Relaxed structures from a DFT study of Y on N's site in free-standing monolayer h-BN

They can include metastable forms and reference structures, such as a clean host or a free molecule. Learned potentials proposed many of the starting structures, and made any amorphous part.

A slab (B81N80Y), relaxed in HSE06:
162
Lattice="22.4557 0 0 -11.2278 19.4472 0 0 0 16" pbc="T T F"
Y -0.774 2.156 6.847
B 11.241 19.4 7.897
N -9.993 18.713 8.278
N 10.012 18.699 8.3
N 11.235 16.536 8.381
B 10 17.266 8.421
B 12.47 17.278 8.414
B 1.247 6.512 8.545
B 11.233 15.105 8.495
N 1.174 3.589 8.596
B 2.443 4.302 8.628
B -0.002 4.394 8.62
N -0.003 5.819 8.554
N 2.47 5.754 8.559
B -1.246 6.52 8.627
B 3.721 6.473 8.624
N 1.248 7.95 8.557
N 3.733 7.919 8.609
N -1.249 7.955 8.618
B 4.982 8.637 8.65
B 0.001 8.67 8.595
B 2.496 8.659 8.589
N 0.001 10.108 8.625
N 2.497 10.1 8.616
N 4.988 10.081 8.648
B 1.251 10.824 8.637
B 3.746 10.814 8.644
N 8.734 12.23 8.642
N 11.229 12.226 8.629
B 9.983 12.948 8.608
B 12.476 12.949 8.621
B 7.49 12.958 8.649
N 7.495 14.399 8.64
N 9.985 14.386 8.551
N 12.477 14.386 8.56
B 8.744 15.115 8.583
B 13.717 15.12 8.603
N -8.745 16.559 8.575
N 8.752 16.554 8.56
B 7.523 17.291 8.65
B 8.828 19.441 8.596
B 2.411 0.007 8.653
N 4.96 5.744 8.709
N -2.475 5.773 8.706
B -3.726 6.487 8.746
B 6.214 6.464 8.731
N -3.735 7.929 8.714
N 6.225 7.908 8.691
N 8.724 7.906 8.745
B -4.985 8.645 8.738
B 7.476 8.628 8.706
B 9.976 8.625 8.739
B -2.496 8.665 8.67
N -4.988 10.087 8.724
N -2.496 10.103 8.678
N 7.481 10.07 8.679
N 9.978 10.066 8.696
N 12.477 10.067 8.715
N 14.974 10.074 8.734
B -6.238 10.803 8.726
B -3.745 10.818 8.709
B -1.247 10.825 8.667
B 6.237 10.798 8.664
B 8.731 10.789 8.673
B 11.228 10.787 8.682
B 13.724 10.792 8.708
N -6.239 12.244 8.717
N 6.241 12.241 8.663
N 13.724 12.232 8.672
N -3.745 12.258 8.725
N -1.247 12.265 8.702
N 1.252 12.264 8.679
N 3.748 12.255 8.671
B -4.995 12.974 8.732
B -2.498 12.982 8.734
B 0.003 12.984 8.713
B 2.502 12.981 8.696
B 4.998 12.972 8.68
B 14.967 12.962 8.688
N -7.491 14.402 8.675
N 2.505 14.421 8.739
N 5.003 14.414 8.704
B -6.25 15.134 8.724
B 3.758 15.139 8.743
B 6.255 15.131 8.683
N -6.26 16.575 8.746
N 6.267 16.575 8.704
B -7.514 17.296 8.683
N -7.545 18.735 8.747
N 7.554 18.738 8.697
B 17.534 0.003 8.799
N 17.571 1.445 8.841
N 20.178 1.445 8.77
B 18.857 2.15 8.848
N -1.193 3.625 8.79
N 3.671 3.583 8.79
B -2.45 4.331 8.789
B 4.935 4.299 8.789
B 7.45 4.305 8.844
N 7.463 5.746 8.792
N 9.971 5.748 8.827
N 12.481 5.749 8.841
N 14.988 5.75 8.841
N 17.491 5.754 8.812
B 8.718 6.464 8.789
B 11.225 6.466 8.815
B 13.732 6.468 8.824
B 16.236 6.473 8.81
N 11.226 7.906 8.773
N 13.729 7.909 8.785
N 16.228 7.915 8.772
B 12.477 8.627 8.759
B 14.976 8.633 8.765
N -4.998 14.415 8.75
N -2.499 14.422 8.772
N 0.003 14.424 8.761
B -3.752 15.139 8.784
B -1.249 15.142 8.792
B 1.255 15.142 8.774
N -3.758 16.579 8.825
N -1.251 16.581 8.836
N 1.258 16.582 8.82
N 3.766 16.58 8.784
B -5.016 17.296 8.818
B 0.003 17.298 8.849
B 2.514 17.298 8.824
B 5.022 17.296 8.772
N 5.04 18.739 8.818
B 4.927 0 8.856
B 7.449 0.002 8.895
B 9.97 0.003 8.895
B 12.49 0.004 8.882
B 15.011 0.004 8.857
N 2.299 1.425 8.916
N 4.891 1.439 8.893
N 7.436 1.441 8.904
N 9.966 1.442 8.903
N 12.492 1.443 8.895
N 15.023 1.444 8.878
B 3.592 2.133 8.882
B 6.162 2.149 8.89
B 8.7 2.153 8.898
B 11.228 2.155 8.897
B 13.755 2.155 8.888
B 16.291 2.154 8.871
N 6.189 3.59 8.856
N 8.708 3.593 8.875
N 11.227 3.594 8.882
N 13.745 3.594 8.881
N 16.261 3.594 8.876
N 18.774 3.595 8.865
B 9.967 4.307 8.864
B 12.484 4.309 8.871
B 14.999 4.31 8.869
B 17.51 4.311 8.859
B -2.508 17.297 8.855
N -5.032 18.735 8.871
N -2.515 18.737 8.889
N 0.003 18.737 8.881
N 2.522 18.738 8.86
B 0.934 2.16 9
B -0.869 2.182 9.153

A slab (B81N80Y), relaxed in HSE06:
162
Lattice="22.4557 0 0 -11.2278 19.4472 0 0 0 16" pbc="T T F"
Y -0.784 2.156 6.846
B 11.239 19.402 7.892
N -9.994 18.713 8.268
N 10.011 18.699 8.292
N 11.234 16.536 8.362
B 9.999 17.266 8.407
B 12.469 17.278 8.397
N -0.004 5.816 8.549
B 1.246 6.51 8.535
N 1.247 7.947 8.541
N 9.984 14.385 8.524
N 12.476 14.385 8.532
B 11.232 15.104 8.47
N 8.751 16.553 8.543
B 2.41 0.006 8.647
N 1.174 3.587 8.596
B 2.442 4.3 8.627
B -0.003 4.392 8.619
N 2.469 5.752 8.552
B -1.247 6.517 8.621
B 3.72 6.47 8.615
N 3.732 7.917 8.595
N -1.25 7.952 8.607
B 4.981 8.635 8.634
B 0 8.668 8.578
B 2.496 8.657 8.572
N 0 10.106 8.605
N 2.497 10.097 8.595
N 4.987 10.079 8.628
B -1.248 10.823 8.646
B 1.25 10.822 8.615
B 3.745 10.812 8.623
B 6.236 10.796 8.642
B 8.73 10.787 8.649
N 6.24 12.239 8.639
N 8.733 12.228 8.614
N 11.228 12.224 8.601
N 13.723 12.23 8.643
N 3.747 12.253 8.648
B 9.982 12.946 8.58
B 12.476 12.948 8.592
B 7.489 12.956 8.623
N -7.492 14.401 8.645
N 7.494 14.398 8.615
B 8.743 15.113 8.56
B 13.716 15.119 8.576
N -8.746 16.558 8.553
B 7.522 17.29 8.638
B 8.827 19.44 8.594
N 4.959 5.742 8.705
N -2.476 5.771 8.707
B -3.727 6.485 8.746
B 6.213 6.462 8.725
N -3.736 7.927 8.708
N 6.224 7.906 8.678
N 8.723 7.904 8.731
B -4.986 8.643 8.729
B 7.475 8.626 8.69
B 9.975 8.623 8.722
B 12.476 8.625 8.743
B -2.496 8.663 8.658
N -4.989 10.085 8.707
N -2.497 10.101 8.661
N 7.48 10.068 8.658
N 9.978 10.064 8.673
N 12.476 10.065 8.692
N 14.973 10.072 8.714
B -6.238 10.802 8.705
B -3.745 10.816 8.69
B 11.227 10.785 8.656
B 13.723 10.79 8.684
N -6.24 12.243 8.69
N -3.746 12.256 8.7
N -1.248 12.263 8.679
N 1.251 12.262 8.655
B -4.996 12.973 8.704
B -2.498 12.98 8.708
B 0.002 12.982 8.689
B 2.501 12.979 8.672
B 4.998 12.97 8.656
B 14.967 12.96 8.66
N -4.999 14.413 8.721
N -2.5 14.42 8.745
N 0.003 14.422 8.737
N 2.504 14.42 8.716
N 5.003 14.412 8.681
B -6.251 15.132 8.696
B 3.757 15.137 8.722
B 6.254 15.13 8.662
N -6.261 16.573 8.722
N 6.266 16.573 8.689
B -7.515 17.295 8.665
N -7.546 18.733 8.738
N 7.553 18.736 8.693
B 17.534 0.001 8.8
N 17.57 1.443 8.848
N 20.177 1.443 8.773
N -1.193 3.623 8.791
N 3.67 3.581 8.793
B -2.45 4.329 8.793
B 4.934 4.297 8.791
B 7.449 4.303 8.847
N 7.462 5.744 8.79
N 9.971 5.746 8.824
N 12.48 5.747 8.84
N 14.988 5.749 8.843
N 17.49 5.753 8.816
B 8.717 6.463 8.783
B 11.224 6.464 8.809
B 13.732 6.466 8.821
B 16.235 6.471 8.811
N 11.226 7.904 8.759
N 13.728 7.907 8.774
N 16.227 7.913 8.766
B 14.975 8.631 8.753
B -3.753 15.138 8.757
B -1.25 15.14 8.767
B 1.254 15.14 8.753
N -3.759 16.577 8.803
N -1.251 16.58 8.817
N 1.258 16.58 8.803
N 3.765 16.578 8.768
B -5.017 17.294 8.8
B -2.508 17.295 8.838
B 0.002 17.296 8.835
B 2.513 17.296 8.812
B 5.021 17.295 8.761
N 5.04 18.737 8.816
B 4.926 -0.002 8.851
B 7.448 0 8.892
B 9.969 0.001 8.893
B 12.489 0.002 8.881
B 15.01 0.002 8.858
N 2.298 1.423 8.916
N 4.89 1.437 8.896
N 7.435 1.44 8.908
N 9.965 1.441 8.908
N 12.492 1.441 8.901
N 15.023 1.442 8.886
B 3.591 2.131 8.885
B 6.161 2.147 8.895
B 18.856 2.148 8.855
B 8.699 2.151 8.904
B 11.227 2.153 8.903
B 13.754 2.153 8.896
B 16.291 2.153 8.881
N 6.188 3.588 8.861
N 8.707 3.591 8.881
N 11.226 3.592 8.888
N 13.744 3.593 8.889
N 16.261 3.592 8.886
N 18.774 3.593 8.874
B 9.966 4.306 8.867
B 12.483 4.307 8.875
B 14.998 4.308 8.876
B 17.51 4.309 8.867
N -5.033 18.733 8.863
N -2.516 18.735 8.882
N 0.003 18.736 8.875
N 2.521 18.736 8.856
B 0.933 2.157 8.998
B -0.87 2.18 9.154

A slab (B81N80Y, charge -1, net moment 1 μB), relaxed in HSE06:
162
Lattice="22.4557 0 0 -11.2278 19.4472 0 0 0 16" pbc="T T F"
B -0.874 2.175 6.796
B 0.905 2.153 6.922
B 7.446 0.002 7.016
B 9.969 0.003 7.02
B 12.49 0.003 7.036
N 2.296 1.422 6.994
N 4.889 1.437 7.004
N 7.435 1.44 6.995
N 9.965 1.442 7.002
N 12.492 1.442 7.015
N 15.023 1.442 7.031
B 3.579 2.13 7.01
B 6.156 2.147 7.001
B 8.697 2.152 6.999
B 11.228 2.153 7.008
B 13.758 2.153 7.019
B 16.299 2.151 7.034
N 6.188 3.589 7.018
N 8.708 3.592 7.01
N 11.227 3.593 7.013
N 13.745 3.593 7.018
N 16.263 3.592 7.02
N 18.777 3.592 7.031
B 7.446 4.303 7.033
B 9.966 4.306 7.025
B 12.486 4.307 7.026
B 15.005 4.306 7.028
B 17.52 4.304 7.04
N 12.481 5.748 7.05
N -5.033 18.734 7.043
N -2.515 18.736 7.027
N 0.002 18.737 7.039
B 4.922 0 7.057
B 15.013 0.003 7.06
B 17.538 0.004 7.111
N 17.57 1.442 7.059
N 20.173 1.438 7.095
B 18.871 2.142 7.053
N 3.67 3.583 7.074
B -2.444 4.322 7.14
B 4.927 4.296 7.076
N 4.958 5.745 7.146
N 7.462 5.746 7.077
N 9.971 5.747 7.056
N 14.99 5.749 7.051
N 17.493 5.753 7.083
B 6.21 6.463 7.131
B 8.716 6.463 7.087
B 11.226 6.464 7.073
B 13.736 6.466 7.068
B 16.241 6.469 7.083
N 8.724 7.906 7.132
N 11.227 7.905 7.116
N 13.729 7.908 7.106
N 16.229 7.914 7.117
B 9.975 8.625 7.148
B 12.478 8.626 7.134
B 14.979 8.631 7.127
N -2.5 14.422 7.135
N 0.002 14.424 7.144
B -3.753 15.14 7.129
B -1.25 15.142 7.12
B 1.254 15.142 7.137
N -3.758 16.578 7.093
N -1.252 16.581 7.082
N 1.257 16.582 7.1
N 3.763 16.58 7.136
B -5.018 17.297 7.1
B -2.509 17.297 7.065
B 0.002 17.298 7.072
B 2.514 17.298 7.098
B 5.023 17.298 7.147
N 2.52 18.737 7.061
N 5.038 18.737 7.097
N -1.191 3.621 7.158
B 2.435 4.301 7.235
N -2.475 5.772 7.202
B -3.721 6.482 7.153
B 3.716 6.472 7.232
N -3.735 7.929 7.174
N 3.732 7.922 7.245
N 6.224 7.909 7.171
B -4.982 8.642 7.15
B 4.98 8.637 7.213
B 7.474 8.628 7.168
B -2.494 8.663 7.215
N -4.988 10.087 7.163
N -2.496 10.104 7.203
N 0.001 10.11 7.247
N 2.497 10.102 7.249
N 4.987 10.082 7.221
N 7.481 10.071 7.202
N 9.978 10.066 7.197
N 12.477 10.067 7.182
N 14.974 10.073 7.16
B -6.237 10.803 7.168
B -3.744 10.817 7.178
B -1.248 10.825 7.213
B 1.25 10.824 7.237
B 3.745 10.814 7.229
B 6.236 10.799 7.218
B 8.73 10.79 7.22
B 11.228 10.788 7.22
B 13.725 10.792 7.192
N -6.239 12.244 7.183
N 6.24 12.242 7.23
N 13.724 12.231 7.235
N -3.745 12.258 7.167
N -1.248 12.266 7.184
N 1.251 12.265 7.205
N 3.747 12.257 7.214
B -4.996 12.975 7.17
B -2.498 12.982 7.163
B 0.002 12.984 7.179
B 2.501 12.981 7.197
B 4.998 12.973 7.217
B 14.967 12.963 7.22
N -7.491 14.402 7.24
N -4.999 14.415 7.16
N 2.504 14.422 7.167
N 5.002 14.415 7.204
B -6.252 15.135 7.192
B 3.757 15.14 7.17
B 6.255 15.135 7.231
N -6.26 16.574 7.172
N 6.265 16.575 7.211
B -7.518 17.298 7.236
N -7.545 18.733 7.169
N 7.552 18.736 7.207
B 2.402 0.009 7.267
B 20.06 0.002 7.304
N 1.178 3.599 7.278
B -0.001 4.392 7.298
N -0.002 5.824 7.335
N 2.47 5.759 7.297
B -1.245 6.516 7.272
B 1.244 6.512 7.325
N -1.249 7.957 7.264
N 1.248 7.954 7.306
B 0 8.669 7.279
B 2.494 8.659 7.272
N 8.733 12.23 7.261
N 11.229 12.226 7.28
B 7.49 12.961 7.256
B 9.982 12.952 7.304
B 12.476 12.952 7.293
N 7.494 14.4 7.272
B 8.744 15.121 7.333
B 13.716 15.124 7.317
N -8.746 16.558 7.344
B 7.524 17.297 7.263
N 9.984 14.386 7.368
N 12.477 14.386 7.36
B 11.232 15.111 7.43
N 8.752 16.555 7.351
N 11.234 16.536 7.544
B 10 17.279 7.494
B 12.467 17.287 7.509
N -9.996 18.712 7.641
N 10.014 18.702 7.601
B 11.233 19.418 8.048
Y -0.665 2.173 9.204

A slab (B81N80Y, charge -2), relaxed in HSE06:
162
Lattice="22.4557 0 0 -11.2278 19.4472 0 0 0 16" pbc="T T F"
N -3.742 12.245 6.436
N -1.247 12.243 6.416
N 1.248 12.243 6.416
N 3.743 12.245 6.436
B -2.495 12.965 6.422
B 0 12.963 6.41
B 2.496 12.965 6.423
N -2.496 14.406 6.419
N 0 14.405 6.4
N 2.496 14.406 6.42
B -1.249 15.126 6.412
B 1.249 15.126 6.412
N -1.249 16.567 6.42
N 1.249 16.567 6.421
B 0 17.287 6.425
N 0 18.727 6.439
B 7.474 0 6.533
B 9.977 -0.001 6.46
B 12.479 -0.001 6.461
B 14.982 0 6.536
N 7.48 1.439 6.546
N 9.978 1.439 6.472
N 12.477 1.439 6.473
N 14.976 1.439 6.55
B 8.725 2.158 6.508
B 11.228 2.158 6.473
B 13.731 2.158 6.511
N 8.73 3.599 6.51
N 11.228 3.6 6.477
N 13.726 3.599 6.512
B 9.977 4.318 6.489
B 12.479 4.318 6.49
N 7.482 5.76 6.531
N 9.979 5.761 6.484
N 12.477 5.761 6.485
N 14.974 5.76 6.534
B 8.728 6.479 6.498
B 11.228 6.48 6.48
B 13.728 6.479 6.5
N -3.739 7.919 6.544
N 3.739 7.919 6.542
N 6.235 7.921 6.507
N 8.731 7.922 6.484
N 11.228 7.923 6.476
N 13.725 7.922 6.485
N 16.221 7.921 6.51
B -4.983 8.638 6.507
B -2.489 8.634 6.529
B 0 8.633 6.542
B 2.489 8.634 6.527
B 4.984 8.638 6.505
B 7.481 8.642 6.488
B 9.979 8.644 6.48
B 12.477 8.644 6.481
B 14.975 8.642 6.49
N -4.988 10.083 6.47
N -2.493 10.08 6.468
N 0 10.08 6.47
N 2.493 10.08 6.467
N 4.988 10.083 6.468
N 7.484 10.085 6.476
N 9.98 10.085 6.486
N 12.476 10.085 6.486
N 14.972 10.085 6.477
B -6.235 10.805 6.472
B -3.74 10.801 6.456
B -1.246 10.799 6.451
B 1.246 10.799 6.45
B 3.74 10.801 6.456
B 6.235 10.805 6.471
B 8.732 10.809 6.49
B 11.228 10.81 6.501
B 13.724 10.809 6.491
N -6.238 12.247 6.472
N 6.238 12.247 6.472
N 8.733 12.248 6.513
N 11.228 12.248 6.536
N 13.723 12.248 6.513
B -7.486 12.973 6.51
B -4.991 12.968 6.459
B 4.991 12.969 6.459
B 7.486 12.973 6.511
N -7.487 14.41 6.549
N -4.992 14.409 6.472
N 4.992 14.409 6.474
B -6.243 15.135 6.534
B -3.746 15.129 6.455
B 3.746 15.129 6.456
B 6.243 15.135 6.536
N -3.746 16.568 6.476
N 3.746 16.568 6.478
B -4.999 17.291 6.549
B -2.5 17.288 6.455
B 2.5 17.288 6.457
N -2.499 18.727 6.472
N 2.499 18.727 6.475
B 6.223 2.156 6.627
B 16.233 2.156 6.631
N 6.234 3.599 6.621
N 16.222 3.599 6.625
B 7.475 4.316 6.552
B 14.981 4.316 6.556
N 4.987 5.76 6.619
N 17.469 5.76 6.622
B -3.731 6.472 6.626
B 3.731 6.472 6.624
B 6.228 6.476 6.551
B 16.228 6.476 6.554
N -1.245 7.916 6.578
N 1.245 7.916 6.577
B 9.981 12.976 6.557
B 12.475 12.976 6.557
N 7.487 14.41 6.55
N 9.981 14.409 6.627
N 12.475 14.41 6.627
B -8.736 15.141 6.632
B 8.737 15.141 6.633
N -6.243 16.572 6.584
N 6.243 16.572 6.587
B 4.999 17.291 6.552
N -4.997 18.728 6.584
N 4.998 18.728 6.587
B 4.973 0.002 6.706
B 17.483 0.002 6.709
N 4.985 1.44 6.719
N 17.471 1.44 6.723
B 4.975 4.313 6.696
B 17.481 4.313 6.7
N -2.492 5.758 6.717
N 2.492 5.758 6.715
B -1.241 6.466 6.701
B 1.241 6.466 6.7
B 11.228 15.143 6.703
N -8.735 16.571 6.723
N 8.735 16.571 6.724
B -7.496 17.3 6.707
B 7.496 17.3 6.71
N 3.745 3.603 6.847
N 18.71 3.603 6.85
N 0 5.75 6.799
N -7.495 18.733 6.805
N 7.496 18.733 6.808
B 3.724 2.152 6.893
B 18.732 2.152 6.896
B -2.478 4.31 6.893
B 2.478 4.31 6.89
N 11.228 16.563 6.853
B -9.982 17.307 6.897
B 9.982 17.307 6.898
B 2.48 0.009 7.06
B 19.976 0.009 7.062
B 0 4.304 7.057
N 2.513 1.448 7.155
N 19.944 1.448 7.157
N -1.263 3.613 7.153
N 1.263 3.613 7.152
N -9.978 18.708 7.157
N 9.978 18.708 7.158
B 1.339 2.215 7.685
B 21.117 2.215 7.686
B 11.228 19.342 7.687
Y 0.001 1.443 9.6

A slab (B81N80Y, charge -1, net moment 1 μB), relaxed in HSE06:
162
Lattice="22.4557 0 0 -11.2278 19.4472 0 0 0 16" pbc="T T F"
B 7.483 -0.001 6.547
B 9.98 -0.001 6.491
B 12.476 -0.001 6.49
B 14.972 -0.001 6.544
N 7.488 1.44 6.549
N 9.981 1.44 6.492
N 12.475 1.44 6.492
N 14.967 1.44 6.546
B 8.732 2.16 6.525
B 11.228 2.161 6.497
B 13.724 2.16 6.524
N 8.733 3.602 6.545
N 11.228 3.603 6.517
N 13.723 3.602 6.544
B 9.979 4.322 6.542
B 12.477 4.322 6.541
B -1.248 15.122 6.549
B 1.248 15.122 6.548
N -1.247 16.562 6.517
N 1.247 16.562 6.516
B -2.496 17.285 6.527
B 0 17.284 6.503
B 2.496 17.285 6.525
N -2.494 18.725 6.509
N 0 18.724 6.484
N 2.494 18.725 6.507
B 6.237 2.159 6.622
B 16.219 2.159 6.619
N 6.24 3.601 6.646
N 16.216 3.601 6.644
B 7.481 4.32 6.601
B 14.975 4.32 6.6
N 7.485 5.763 6.621
N 9.98 5.765 6.571
N 12.476 5.765 6.571
N 14.971 5.763 6.62
B 8.73 6.484 6.605
B 11.228 6.485 6.584
B 13.726 6.484 6.605
N 8.732 7.927 6.627
N 11.228 7.928 6.616
N 13.723 7.927 6.628
B 7.482 8.645 6.649
B 9.98 8.648 6.634
B 12.476 8.648 6.634
B 14.973 8.645 6.649
N -3.742 12.241 6.631
N -1.247 12.238 6.618
N 1.247 12.238 6.617
N 3.742 12.241 6.629
B -4.99 12.966 6.637
B -2.494 12.96 6.607
B 0 12.959 6.598
B 2.494 12.96 6.606
B 4.99 12.966 6.635
N -4.99 14.406 6.621
N -2.495 14.402 6.575
N 0 14.4 6.559
N 2.495 14.402 6.573
N 4.991 14.406 6.619
B -3.743 15.125 6.585
B 3.743 15.125 6.583
N -3.742 16.564 6.562
N 3.742 16.564 6.56
B -4.992 17.288 6.604
B 4.992 17.288 6.601
N -4.988 18.726 6.596
N 4.988 18.726 6.593
B 4.989 0.003 6.687
B 17.467 0.003 6.683
N 5 1.44 6.687
N 17.456 1.44 6.684
B 4.983 4.315 6.744
B 17.473 4.315 6.742
N 4.99 5.76 6.719
N 17.466 5.76 6.718
B 6.232 6.479 6.666
B 16.224 6.479 6.665
N -3.739 7.914 6.713
N 3.739 7.914 6.713
N 6.236 7.923 6.662
N 16.219 7.923 6.662
B -4.984 8.637 6.68
B -2.489 8.629 6.716
B 0 8.627 6.735
B 2.489 8.629 6.716
B 4.984 8.637 6.679
N -4.989 10.081 6.664
N -2.493 10.075 6.674
N 0 10.074 6.681
N 2.493 10.075 6.674
N 4.989 10.081 6.663
N 7.485 10.088 6.659
N 9.981 10.091 6.662
N 12.475 10.091 6.662
N 14.971 10.088 6.66
B -6.236 10.806 6.661
B -3.739 10.798 6.657
B -1.246 10.794 6.659
B 1.246 10.794 6.658
B 3.739 10.798 6.656
B 6.236 10.806 6.66
B 8.732 10.812 6.671
B 11.228 10.814 6.678
B 13.724 10.812 6.672
N -6.238 12.248 6.659
N 6.238 12.248 6.657
N 8.734 12.253 6.693
N 11.228 12.255 6.713
N 13.722 12.253 6.694
B -7.486 12.975 6.683
B 7.486 12.975 6.681
B 9.981 12.981 6.724
B 12.475 12.981 6.725
N -7.488 14.415 6.696
N 7.488 14.415 6.694
B -6.239 15.132 6.658
B 6.239 15.132 6.655
N -6.238 16.57 6.658
N 6.238 16.57 6.655
B -7.487 17.299 6.746
B 7.487 17.299 6.743
N -2.491 5.746 6.831
N 2.492 5.746 6.832
B -3.732 6.466 6.753
B -1.24 6.456 6.839
B 1.241 6.456 6.839
B 3.732 6.466 6.754
N -1.245 7.907 6.759
N 1.245 7.907 6.759
N 9.982 14.42 6.768
N 12.474 14.42 6.769
B -8.736 15.147 6.755
B 8.736 15.147 6.753
B 11.228 15.153 6.814
N -8.736 16.585 6.8
N 8.737 16.585 6.798
N -7.481 18.732 6.781
N 7.481 18.732 6.777
B 3.75 2.155 6.862
B 18.706 2.155 6.859
N 3.752 3.599 6.871
N 18.704 3.599 6.869
B -2.48 4.294 6.947
B 2.48 4.294 6.949
N 0 5.733 6.915
N 11.228 16.588 6.903
B -9.983 17.327 6.919
B 9.983 17.327 6.917
B 2.507 0.017 6.985
B 19.948 0.017 6.982
N 2.542 1.441 7.081
N 19.914 1.44 7.079
B 0 4.276 7.105
N -9.979 18.758 7.071
N 9.979 18.758 7.069
N -1.26 3.576 7.178
N 1.26 3.577 7.178
B 0 0.049 7.379
B 1.368 2.149 7.627
B 21.088 2.149 7.626
Y -0.001 1.413 9.516

A slab (B81N80Y, charge +2), relaxed in rev-vdW-DF2:
162
Lattice="22.5838 0 0 -11.2919 19.5581 0 0 0 16" pbc="T T F"
B 5.031 8.699 6.837
B 7.54 8.697 6.839
N 2.509 10.137 6.826
N 5.023 10.143 6.804
N 7.534 10.144 6.807
N 10.045 10.145 6.835
B 1.252 10.862 6.84
B 3.764 10.864 6.805
B 6.278 10.864 6.794
B 8.789 10.864 6.811
N 1.248 12.31 6.837
N 3.76 12.312 6.8
N 6.273 12.313 6.786
N 8.785 12.317 6.802
B 2.502 13.035 6.822
B 5.013 13.032 6.793
B 7.525 13.03 6.791
B 10.038 13.033 6.826
N 2.5 14.485 6.839
N 5.011 14.484 6.807
N 7.523 14.484 6.801
N 10.036 14.493 6.839
B 3.752 15.206 6.835
B 6.261 15.199 6.812
B 8.771 15.195 6.822
N 6.262 16.654 6.847
N 8.77 16.655 6.846
N 7.542 5.802 6.95
N 10.049 5.8 6.933
N 12.557 5.797 6.946
B 3.789 6.537 6.936
B 6.294 6.531 6.924
B 8.799 6.527 6.912
B 11.304 6.524 6.919
B 13.81 6.52 6.948
N -1.25 7.949 6.936
N 1.26 7.96 6.896
N 3.774 7.973 6.865
N 6.284 7.973 6.858
N 8.794 7.973 6.865
N 11.302 7.971 6.888
N 13.81 7.968 6.924
B -2.507 8.683 6.935
B 0.002 8.687 6.896
B 2.516 8.694 6.856
B 10.048 8.695 6.859
B 12.556 8.693 6.894
B 15.063 8.691 6.93
N -5.017 10.135 6.932
N -2.511 10.131 6.912
N -0.003 10.132 6.869
N 12.553 10.145 6.879
N 15.06 10.142 6.917
B -6.272 10.865 6.925
B -3.766 10.862 6.92
B -1.259 10.861 6.885
B 11.298 10.865 6.851
B 13.805 10.866 6.898
N -6.28 12.321 6.93
N -3.772 12.315 6.921
N -1.263 12.311 6.884
N 11.295 12.321 6.851
N 13.8 12.323 6.905
B -7.532 13.045 6.93
B -5.025 13.042 6.936
B -2.517 13.039 6.909
B -0.008 13.036 6.865
B 12.546 13.038 6.888
N -2.523 14.491 6.929
N -0.011 14.487 6.883
N 12.54 14.502 6.92
B -1.265 15.213 6.919
B 1.244 15.21 6.873
B 11.286 15.205 6.892
N 1.244 16.66 6.905
N 3.754 16.658 6.872
N 11.28 16.68 6.939
B -0.01 17.386 6.941
B 2.496 17.383 6.906
B 4.999 17.378 6.885
B 7.502 17.365 6.868
B 10.011 17.354 6.887
N 2.5 18.833 6.945
N 5.005 18.829 6.946
N 7.503 18.821 6.949
N 10.002 18.828 6.937
B 10.035 0.006 7.002
B 12.538 0.002 6.965
B 15.039 -0.001 6.964
B 22.452 0.05 7.012
N 15.055 1.447 6.998
N 10.039 1.454 7.009
N 12.547 1.45 6.982
B 8.794 2.183 7.034
B 11.296 2.179 6.988
B 13.798 2.176 6.989
B 16.302 2.172 7.031
N 8.794 3.629 7.008
N 11.3 3.626 6.976
N 13.809 3.622 6.99
N 16.322 3.615 7.038
B 15.06 4.346 7.002
B 7.55 4.36 7.015
B 10.051 4.354 6.97
B 12.554 4.35 6.969
N -2.484 5.751 7.041
N 0.012 5.777 7.03
N 2.532 5.807 6.986
N 5.035 5.803 6.98
N 15.067 5.791 6.981
N 17.58 5.779 7.022
B -3.75 6.498 7.008
B -1.247 6.508 6.993
B 1.269 6.523 6.965
B 16.319 6.514 6.985
N -3.753 7.946 6.966
N 16.32 7.961 6.957
B -5.012 8.683 6.95
N -7.544 14.508 6.962
N -5.035 14.499 6.961
B -6.284 15.222 6.983
B -3.774 15.217 6.962
B 13.788 15.224 6.969
N -8.813 16.703 7.041
N -6.298 16.685 7.033
N -3.781 16.672 7.001
N -1.267 16.664 6.951
B -5.026 17.396 7.047
B -2.517 17.391 6.993
B 12.517 17.401 7.043
N -2.518 18.841 7.027
N -0.008 18.836 6.969
B 8.719 19.535 7.006
B 6.24 19.552 6.987
B 7.531 0.011 7.08
N 17.565 1.439 7.057
N 7.531 1.459 7.089
B 6.297 2.193 7.145
B 18.804 2.164 7.116
N 6.29 3.634 7.099
N 18.842 3.598 7.108
B -2.485 4.306 7.101
B 17.571 4.339 7.055
B 5.052 4.369 7.102
B -7.541 17.404 7.069
N -5.032 18.849 7.113
B 5.029 0.021 7.19
N 20.081 1.413 7.166
B 21.332 2.091 7.201
N -1.191 3.531 7.17
N 3.79 3.64 7.245
B 0.028 4.354 7.176
B 2.558 4.391 7.151
N -10.104 18.926 7.193
N -7.555 18.871 7.172
B 2.519 0.05 7.268
N 5.026 1.466 7.255
N 1.3 3.677 7.315
B 3.814 2.214 7.377
N 2.518 1.475 7.63
B 1.35 2.375 7.821
Y 0.741 0.683 9.214
